Tetragonal FrPb2F5 from first principles

The starting structure is a guess, made by putting other elements into another crystal's structure, with its cell estimated from like compounds, by learned potentials and a fit to DFT's volumes.

How was it computed?
Our DFT code relaxed the cell in r2SCAN, with our DFT code's soft PAW datasets, plane waves to 500 eV, Gaussian smearing of 0.02 eV. A copy was also relaxed with the hybrid HSE06 (our DFT code) and PBEsol (our DFT code).

Computing times, on virtual CPUs of a shared AMD EPYC server
Method | k-points | One run
r2SCAN (our DFT code) | 6×6×6 | 44 s on 1 CPU
PBEsol (our DFT code) | 6×6×6 | 24 s on 1 CPU
r2SCAN+SOC (our DFT code) | 6×6×6 | 75 s on 1 CPU
MS0 (VASP) | 6×6×6 | not given
HSE06 (our DFT code) | 4×4×4 | 50 s on 2 CPUs
One run is the wall time to compute the 8-atom cell from scratch, at fixed geometry with those k-points, plus any analysis of its bands, orbitals and charges, which differs between methods. Semilocal runs correct the energies, forces and stresses of HSE06 (our DFT code) for a coarse k-mesh, and a single run's time leaves them out.

Spin-orbit coupling is left out of the properties listed below, though the crystal holds Pb. The HSE06 k-mesh is coarse, which can put its gap about 0.05 eV off.

Where are the atoms?
data_FrPb2F5
_symmetry_space_group_name_H-M 'I4/mmm'
_symmetry_Int_Tables_number 139
_cell_length_a 4.762
_cell_length_b 4.762
_cell_length_c 14.011
_cell_angle_alpha 90
_cell_angle_beta 90
_cell_angle_gamma 90
loop_
_atom_site_label
_atom_site_fract_x
_atom_site_fract_y
_atom_site_fract_z
F1 0 0 0.5
F2 0 0.5 0.142
Pb1 0 0 0.333
Fr1 0 0 0

What is known of its stability?
At 0 K, r2SCAN finds no imaginary vibration at the zone centre, though PBEsol finds almost no stiffness against one strain.

What does the calculation predict?
Property | Method and value
Band gap (eV) | r2SCAN gives 4.12, HSE06 gives 4.86, PBEsol gives 3.54
Formation energy (eV/atom) | r2SCAN gives −2.610, HSE06 gives −2.444, PBEsol gives −2.378
Volume per atom (Å³) | r2SCAN gives 19.86, HSE06 gives 21.27, PBEsol gives 19.84
Mean static permittivity | r2SCAN gives 22.6, PBEsol gives 19.4

In r2SCAN the gap is direct; the valence edge is mainly F p and Pb s; the conduction edge is mainly Pb p. In VASP, PBEsol gives a mean static permittivity of 17.6 (while in our DFT code it gives 19.4).